Relaxed structures: amorphous Si62Al30Y8 oxide

A learned potential made each cell by melting and quenching, and DFT then relaxed it at 0 K.

A cell of the glass, with its volume free (Al11O65Si22Y3), relaxed in r2SCAN+rVV10:
101
Lattice="10.9819 0 0 0 10.9819 0 0 0 10.9819" pbc="T T T"
O 10.041 2.421 0.038
O 0.732 0.247 0.105
O 0.682 7.363 0.078
Si 3.174 2.516 0.152
O 4.795 8.931 0.213
O 0.253 4.856 0.263
O 5.239 6.324 0.535
O 7.187 9.75 0.588
O 1.623 2.765 0.712
O 9.654 8.952 0.709
Si 5.658 10.206 0.725
Y 7.593 5.678 0.882
O 7.781 3.166 0.984
O 2.639 5.928 0.986
Si 1.007 6.051 1.062
O 9.087 0.413 1.393
Al 10.734 0.975 1.359
Si 8.552 9.91 1.449
O 3.959 2.007 1.481
Si 4.068 6.242 1.727
O 5.197 10.724 2.177
O 7.176 7.187 2.271
O 8.924 4.961 2.438
O 3.89 7.705 2.41
O 0.436 6.242 2.515
O 10.264 2.401 2.592
Al 8.698 3.231 2.595
Si 4.31 1.008 2.686
O 4.577 5.183 2.802
O 0.446 0.287 3.027
O 8.185 9.514 2.972
O 3.004 0.383 3.371
Al 9.966 5.956 3.438
Si 7.837 8.005 3.488
O 1.872 8.99 3.508
Si 3.082 7.977 3.802
Si 1.694 10.562 3.786
O 5.085 1.786 3.868
O 9.209 7.385 4.006
Al 10.772 1.622 4.093
O 7.958 2.919 4.147
Al 3.898 5.361 4.386
O 2.655 6.566 4.412
O 6.788 8.083 4.758
O 3.209 3.908 4.895
O 10.156 5.08 4.928
O 4.186 8.605 4.859
O 0.991 2.488 4.972
O 9.56 1.114 5.193
Si 5.463 1.738 5.424
Si 8.246 1.979 5.441
O 1.405 10.779 5.363
Si 5.439 7.819 5.541
O 6.9 1.05 5.648
O 5.133 6.127 5.596
Si 1.972 3.426 5.727
O 5.463 3.255 6.11
O 4.334 1.098 6.445
Si 10.601 5.487 6.369
O 1.117 4.712 6.494
Al 5.742 4.881 6.778
O 10.709 7.042 6.842
Si 1.103 10.165 6.829
O 8.374 2.782 6.878
O 10.562 9.64 6.905
O 5.472 8.411 7.06
O 2.162 8.915 7.083
O 2.579 2.99 7.241
O 7.302 5.143 7.401
O 8.351 8.34 7.542
Si 9.924 8.31 7.544
Al 4.367 2.696 7.59
O 9.887 4.776 7.639
Y 3.959 10.222 7.698
Si 8.427 4.076 7.838
O 1.501 0.257 7.97
O 4.587 4.524 8.06
Al 1.466 4.101 8.159
Al 6.828 8.714 8.208
O 6.283 10.388 8.519
O 5.567 1.972 8.617
O 2.08 5.518 8.904
Y 1.895 7.802 9.048
O 10.507 8.294 9.12
O 0.619 3.115 9.214
Si 6.331 0.813 9.392
O 8.321 3.754 9.45
Al 3.732 5.205 9.447
O 3.987 7 9.491
O 2.835 9.693 9.524
O 6.529 7.674 9.585
Al 1.831 0.195 9.77
O 7.819 1.262 9.89
O 3.033 1.487 9.894
Si 5.186 7.588 10.425
Si 8.442 2.58 10.593
O 3.804 3.896 10.578
O 5.454 0.469 10.707
O 9.074 6.594 10.669
Si 10.087 7.799 10.672
Si 0.411 3.333 10.772

A cell of the glass, with its volume free (Al11O65Si22Y3), relaxed in r2SCAN+rVV10:
101
Lattice="10.9679 0 0 0 10.9679 0 0 0 10.9679" pbc="T T T"
Si 10.854 7.256 0.066
O 9.326 7.735 0.072
O 0.061 5.687 0.258
O 1.989 3.503 0.354
O 6.65 2.399 0.55
O 3.279 6.043 0.606
O 7.959 5.694 0.939
O 4.857 0.308 1.006
O 0.758 8.148 1.149
O 3.845 8.816 1.121
Al 0.691 4.381 1.183
O 1.764 10.569 1.394
Si 8.985 0.252 1.476
Al 6.188 1.308 1.758
O 9.704 1.67 1.775
Si 0.629 9.572 1.964
O 10.055 10.081 1.985
Al 3.529 10.407 2.027
O 4.108 4.222 2.243
Si 3.21 5.613 2.19
O 7.544 0.258 2.277
O 6.26 7.206 2.272
O 1.659 5.226 2.438
Si 7.321 6.017 2.408
Al 4.734 7.924 2.365
O 10.678 3.872 2.694
O 6.68 4.597 2.845
O 3.658 6.794 3.143
O 3.27 0.693 3.249
O 5.75 2.232 3.241
Si 10.031 2.406 3.16
Si 5.35 3.85 3.253
O 4.603 9.433 3.303
O 8.413 6.359 3.506
O 1.053 9.14 3.492
O 0.371 1.67 3.827
Al 0.666 4.922 3.945
O 0.025 6.594 3.926
O 8.803 2.337 4.166
Si 0.437 8.045 4.481
O 4.826 4.46 4.677
Si 3.407 0.921 4.813
Y 7.187 1.102 4.825
O 2.037 4.35 4.834
Al 9.317 6.377 4.925
Si 4.678 9.463 4.927
O 9.87 8.455 4.953
O 4.847 0.112 5.259
Si 0.521 1.167 5.353
O 3.719 2.372 5.364
Si 3.47 3.951 5.408
O 10.277 4.819 5.374
O 5.812 8.471 5.374
O 10.4 -0.001 5.617
O 1.996 0.561 5.584
O 3.268 9.186 5.604
O 1.181 7.82 5.863
O 8.005 9.901 5.93
Si 9.607 9.666 6.08
O 0.152 2.402 6.325
O 8.186 6.808 6.282
Al 7.202 8.355 6.323
O 7.226 2.004 6.636
Si 10.53 3.861 6.705
Si 2.53 8.226 6.665
O 3.407 6.954 6.913
O 3.446 4.366 6.986
O 9.108 3.721 7.462
O 10.01 9.082 7.495
O 0.738 4.567 7.587
O 5.903 5.505 7.713
Al 7.45 6.167 7.823
Si 8.079 2.491 7.891
Al 4.288 5.964 8.009
O 6.851 8.064 8.022
O 2.032 9.015 8
Si 2.215 4.103 8.078
O 8.962 1.213 8.424
Al 0.362 9.197 8.584
O 2.297 2.645 8.672
O 7.141 3.097 9.05
O 2.861 5.259 9.096
O 8.402 6.014 9.243
O 4.549 7.456 9.214
Si 5.957 8.265 9.379
O 0.122 10.735 9.415
O 5.157 1.411 9.601
Si 9.845 0.842 9.731
O 0.608 7.822 9.68
O 5.69 9.816 9.727
Si 5.971 2.763 10.11
O 3.197 10.592 10.052
Si 4.736 0.026 10.29
Y 1.725 1.424 10.31
O 10.677 2.087 10.292
O 4.878 3.92 10.268
Y 2.81 8.239 10.313
O 6.787 7.625 10.578
Al 3.326 4.509 10.666
Si 8.117 6.698 10.662
O 8.838 0.146 10.834

A cell of the glass, with its volume free (Al11O67Si23Y3), relaxed in r2SCAN+rVV10:
104
Lattice="11.2866 0 0 0 11.2866 0 0 0 11.2866" pbc="T T T"
Si 10.91 2.011 0.069
Si 8.152 2.6 0.055
O 0.011 9.187 0.065
Al 9.736 8.421 0.157
Si 8.958 11.119 0.229
O 3.247 6.662 0.552
Si 2.44 3.012 0.702
O 5.007 4.709 0.703
O 0.949 2.36 0.84
O 9.617 2.674 0.781
Si 3.493 8.234 0.823
Si 1.187 9.943 0.778
O 7.044 3.133 0.991
O 3.508 1.97 1.234
Si 3.759 5.398 1.42
O 2.179 8.87 1.5
O 2.525 4.37 1.595
O 7.418 5.971 1.647
Al 6.433 4.571 1.744
O 9.128 8.093 1.742
O 5.568 0.027 1.834
O 8.721 11.133 1.831
O 4.623 8.357 2.01
O 0.711 10.889 2.021
Si 8.678 6.684 2.324
Al 4.261 0.969 2.387
O 9.958 5.649 2.381
Al 7.067 11.078 2.573
O 4.335 5.913 2.893
O 6.232 4.05 3.445
Si 4.483 7.482 3.362
O 2.959 0.164 3.529
O 0.246 3.794 3.457
Si 1.371 11.036 3.475
O 7.558 1.184 3.609
Si 10.968 5.267 3.568
O 0.943 6.312 3.615
O 7.508 9.813 3.737
O 8.287 6.926 3.915
O 4.877 1.652 3.981
O 0.423 0.865 4.149
Al 6.472 2.432 4.084
Y 9.409 0.194 4.156
O 3.135 7.666 4.231
O 1.01 9.688 4.303
O 5.758 7.676 4.35
Al 0.279 2.559 4.636
O 5.099 10.163 4.629
Si 1.969 6.68 4.791
Si 6.38 9.209 4.755
Al 4.211 0.304 4.949
O 9.84 2.239 4.894
O 10.153 5.495 5.022
Si 9.015 6.625 5.299
Y 5.915 4.935 5.517
O 2.576 5.384 5.538
O 1.648 2.871 5.68
O 7.087 3.049 5.658
Si 1.299 9.202 5.825
O 1.254 7.593 5.921
O 9.63 7.963 5.95
Al 8.655 2.428 6.131
O 7.029 9.141 6.199
Si 2.627 3.952 6.336
O 7.776 6.098 6.272
O 2.686 9.83 6.263
O 8.487 0.601 6.369
O 4.258 3.742 6.447
O 4.107 0.546 6.662
O 0.092 9.711 6.774
Si 10.218 8.685 7.276
O 9.551 3.169 7.431
Si 3.661 10.459 7.411
Al 6.481 9.161 7.838
O 4.792 9.412 7.815
Si 8.515 11.186 7.838
O 2.273 4.039 7.939
O 6.151 5.177 7.901
O 9.136 9.714 7.879
Si 7.436 6.188 7.951
O 10.684 7.586 8.326
O 7.032 7.643 8.46
O 7.03 10.867 8.517
O 8.836 5.696 8.572
O 9.307 0.95 8.779
Y 4.644 3.749 8.751
O 2.801 10.696 8.763
Si 9.582 2.555 8.879
O 5.92 2.252 9.159
Al 1.192 3.954 9.312
O 0.076 5.234 9.316
Si 10.186 6.329 9.267
O 11.081 2.629 9.736
Al 6.251 0.693 9.764
O 8.49 3.21 9.875
Si 3.443 10.497 10.247
O 4.807 0.02 10.358
O 2.526 3.466 10.4
O 9.773 6.891 10.681
O 3.808 8.958 10.709
O 8.703 9.735 10.813
O 7.757 0.957 10.974
O 10.435 0.485 11.182
O 2.176 10.916 11.192

A cell of the glass, with its volume free (Al11O67Si23Y3), relaxed in r2SCAN+rVV10:
104
Lattice="11.1053 0 0 0 11.1053 0 0 0 11.1053" pbc="T T T"
O 6.842 7.263 0.133
Y 3.569 9.721 0.1
O 3.711 7.489 0.225
O 1.35 8.501 0.202
O 10.1 1.001 0.291
O 4.235 4.554 0.337
Al 10.849 5.553 0.331
Si 8.598 1.542 0.405
Si 11.059 10.821 0.362
O 1.428 0.339 0.483
O 7.63 0.258 0.583
O 7.672 4.86 0.685
Si 6.083 0.113 1.019
O 1.834 3.188 1.146
Al 2.207 7.248 1.102
O 5.733 9.647 1.165
O 1.112 5.95 1.347
Si 3.324 3.895 1.42
O 10.12 4.46 1.593
Al 6.72 8.24 1.588
O 10.514 9.882 1.559
Al 2.248 1.37 1.697
O 8.405 2.51 1.687
O 3.892 2.344 1.79
Si 8.537 4.118 1.82
O 3.166 10.945 2.082
O 8.292 8.536 2.224
O 5.897 0.87 2.427
O 5.577 7.413 2.616
O 2.824 8.171 2.569
O 3.121 4.767 2.8
Si 9.675 9.133 2.76
Y 0.831 4.127 2.906
Si 4.984 2.047 2.98
O 5.775 3.431 3.057
O 8.083 4.6 3.29
O 10.693 7.977 3.34
Al 2.711 9.889 3.332
O 1.592 1.76 3.357
Si 4.264 7.813 3.364
O 4.313 9.363 4.016
O 9.367 10.199 3.959
Si 6.741 4.175 4.131
O 1.232 5.978 4.174
O 4.091 1.737 4.304
O 1.536 10.137 4.518
Al 2.869 5.297 4.598
O 3.881 6.847 4.586
Si 0.133 7.107 4.605
O 6.792 10.743 4.57
Si 2.511 2.091 4.689
O 5.99 5.355 4.817
O 2.135 3.658 4.861
Si 8.331 10.758 5.073
O 7.166 3.003 5.158
O 9.968 6.28 5.177
Al 5.516 9.765 5.191
O 8.9 1.122 5.523
O 6.176 8.062 5.677
O 9.624 3.779 5.812
O 0.809 7.982 5.762
Al 5.142 6.368 5.913
Si 8.47 2.611 6.01
Si 1.425 9.477 6.004
O 2.314 1.341 6.107
O 3.653 5.249 6.263
Si 9.461 5.324 6.362
O 8.264 9.742 6.377
O 2.969 9.343 6.542
O 7.897 5.628 6.678
Si 6.965 8.935 6.916
O 5.613 9.949 6.992
O 0.447 10.195 7.049
O 1.332 5.205 7.422
O 8.102 2.713 7.571
Si 2.587 1.646 7.704
Si 2.892 4.785 7.655
O 5.612 6.294 7.653
O 10.051 5.732 7.801
O 3.091 3.174 7.855
Si 7.196 6.349 7.933
Al 3.726 9.836 8.008
O 7.514 7.957 8.069
O 3.832 0.623 8.193
Al 11.101 0.125 8.344
O 9.508 0.697 8.476
O 1.273 1.285 8.53
Si 0.367 5.854 8.561
O 6.852 0.717 8.673
Si 8.201 1.571 8.712
O 3.338 5.623 8.914
O 0.581 7.468 8.895
Al 5.327 0.297 9.241
O 2.383 9.451 9.181
O 7.437 5.68 9.389
O 4.854 9.695 9.38
Si 1.046 8.747 9.732
O 0.362 5.028 9.922
O 11.068 10.063 9.906
O 8.259 2.348 10.158
Y 4.883 6.121 10.188
Si 7.981 6.172 10.87
O 5.055 0.641 10.967
O 9.503 6.6 11.018

A cell of the glass, with its volume free (Al11O67Si23Y3), relaxed in r2SCAN+rVV10:
104
Lattice="11.1733 0 0 0 11.1733 0 0 0 11.1733" pbc="T T T"
O 1.828 6.528 0.006
Al 9.999 9.78 0.022
O 1.379 2.281 0.166
O 9.983 2.601 0.153
O 8.677 8.578 0.331
O 0.125 8.527 0.603
O 7.805 1.26 0.738
Y 9.156 4.645 0.936
O 10.278 11.036 1.133
O 0.249 4.755 1.183
O 7.777 6.39 1.173
Si 1.482 5.814 1.405
O 5.235 4.273 1.483
Al 9.834 1.407 1.618
Al 1.173 3.218 1.596
O 2.544 4.521 1.806
Si 7.27 0.587 2.187
Al 0.466 8.375 2.327
O 7.38 10.198 2.26
O 5.901 1.253 2.59
O 11.149 2.337 2.604
Si 4.062 4.332 2.601
O 1.353 6.867 2.552
Y 8.004 8.228 2.695
O 3.101 0.407 3.001
O 8.553 1.34 2.976
O 9.37 4.164 2.953
O 1.377 9.605 3.06
O 10.162 8.103 3.229
O 3.803 2.991 3.387
Al 4.437 1.39 3.452
O 4.321 5.593 3.542
O 6.255 7.845 3.731
O 3.917 9.141 3.706
Si 2.696 10.2 3.671
Si 10.456 3.333 3.823
O 0.633 4.132 4.268
Si 5.104 8.478 4.598
Al 8.236 1.792 4.722
O 9.819 2.467 5.003
Al 10.433 7.826 4.953
O 4.727 0.896 5.137
O 6.966 2.923 5.089
Si 4.171 5.746 5.164
O 7.49 0.329 5.321
O 2.365 10.513 5.344
O 0.194 6.452 5.391
Si 1.051 5.134 5.507
O 2.655 5.337 5.51
O 7.731 5.388 5.484
O 4.438 7.295 5.527
O 8.776 7.763 5.492
O 5.624 9.643 5.629
O 0.014 9.192 5.687
Si 6 0.044 5.799
O 5.197 4.739 5.927
Si 6.744 4.207 5.992
Si 1.361 9.625 6.317
Si 8.218 6.594 6.428
Y 3.311 0.785 6.943
O 0.786 4.292 6.886
O 2.236 8.401 6.965
O 5.664 0.52 7.327
O 6.927 7.055 7.309
O 9.349 6.04 7.487
O 1.181 10.801 7.507
O 7.23 3.971 7.567
O 9.694 10.746 7.686
Si 3.337 8.527 8.137
O 3.906 10.007 8.065
O 2.529 2.79 8.252
Si 1.499 4.14 8.312
O 5.127 2.959 8.429
O 4.647 7.575 8.369
O 6.63 9.482 8.421
Si 6.269 7.857 8.516
Al 8.439 9.857 8.502
Si 11.041 10.933 8.537
O 2.488 5.32 8.716
Si 9.766 6.851 8.812
O 8.987 8.258 8.753
Al 5.263 10.89 8.848
Si 6.662 3.25 8.877
O 0.134 7.023 9.104
O 3.822 0.906 9.188
O -0.001 1.185 9.284
O 7.585 1.984 9.328
Si 3.819 2.501 9.275
O 0.346 3.759 9.411
O 2.577 8.134 9.544
O 0.024 9.763 9.699
Al 3.065 6.384 9.927
O 6.704 7.382 10.008
O 8.633 10.772 10.043
O 9.079 6.167 10.196
Al 0.883 8.11 10.24
O 6.059 0.097 10.329
Si 0.128 2.413 10.32
O 6.513 4.126 10.291
Si 7.512 0.738 10.401
O 3.953 3.291 10.662
O 4.498 5.872 10.694
Si 8.007 7.216 10.96
Si 5.079 4.442 11.055

A cell of the glass, with its volume free (Al11O65Si22Y3), relaxed in r2SCAN+rVV10:
101
Lattice="11.1346 0 0 0 11.1346 0 0 0 11.1346" pbc="T T T"
O 4.358 9.042 0.227
O 10.693 1.051 0.259
O 7.008 9.962 0.265
O 4.072 3.143 0.445
O 9.358 3.381 0.476
Si 6.608 0.342 0.623
O 8.094 1.086 0.582
O 1.661 10.158 0.565
Al 1.358 0.968 0.715
O 6.979 4.588 0.732
O 2.503 5.374 0.79
Si 0.957 8.694 0.839
O 1.452 2.832 0.863
O 5.83 6.974 0.864
Si 9.441 1.85 0.998
Si 2.75 3.765 1.133
O 10.574 8.954 1.294
Si 6.25 5.659 1.698
O 5.751 0.624 1.921
O 1.477 7.983 2.264
O 4.89 5.073 2.379
O 1.313 0.922 2.489
O 9.617 1.976 2.656
O 2.784 3.865 2.765
O 7.237 5.952 2.935
Y 3.074 6.574 2.982
Al 10.989 8.601 2.985
O 10.816 4.799 3.144
O 3.081 10.226 3.128
Y 0.664 2.989 3.21
Si 1.677 10.891 3.544
Al 5.645 0.933 3.606
Al 4.45 3.973 3.742
O 4.395 8.013 3.656
O 10.214 7.356 3.812
O 7.188 1.617 3.937
O 0.425 9.969 3.864
Si 8.593 2.294 3.989
O 4.346 2.174 4.074
O 8.435 3.897 4.07
Si 4.197 9.513 4.153
Si 7.37 5.105 4.309
Si 10.83 5.959 4.255
O 5.396 10.541 4.35
O 1.388 6.069 4.482
O 5.958 4.355 4.752
O 3.614 5.178 4.883
O 2 0.614 4.952
O 9.507 1.779 5.248
O 1.756 3.365 5.171
Al 3.126 2.159 5.468
Si 2.112 4.96 5.492
O 7.74 6.068 5.504
O 3.389 9.525 5.595
O 10.388 5.591 5.742
Si 2.621 10.773 6.235
O 8.048 10.888 6.22
O 4.099 3.227 6.505
Al 5.359 4.476 6.507
Si 9.158 0.884 6.59
Al 8.957 5.741 6.689
O 3.438 0.925 6.772
O 1.674 5.328 6.979
O 6.362 8.922 7.035
O 1.449 10.19 7.103
O 5.462 5.972 7.32
Si 6.916 10.409 7.319
O 10.414 0.32 7.378
O 6.311 3.177 7.396
O 5.853 0.442 7.53
O 8.755 4.247 7.487
Al 4.872 1.887 7.579
Al 6.385 7.34 7.727
O 8.476 1.723 7.862
O 8.151 6.831 7.967
O 1.592 7.739 7.977
Si 7.782 3.167 8.09
Si 1.029 6.25 8.138
O 10.537 6.389 8.386
Si 1.534 9.302 8.455
O 7.811 10.234 8.755
O 4.096 2.347 9.062
O 2.929 9.716 9.143
Si 9.189 6.798 9.262
Y 9.856 11.018 9.349
O 0.269 9.637 9.38
O 1.622 5.496 9.458
O 6.153 7.922 9.572
O 7.58 3.361 9.687
O 9.003 8.195 10.019
Al 7.483 9.063 10.029
O 3.901 6.712 10.197
O 8.886 5.607 10.307
Si 4.28 1.881 10.546
O 5.665 1.037 10.609
Si 2.392 6.314 10.587
Si 5.038 7.712 10.789
Al 3.2 10.168 10.766
Si 8.206 4.257 10.867
O 1.501 7.634 10.877
O 3.055 0.824 11.015
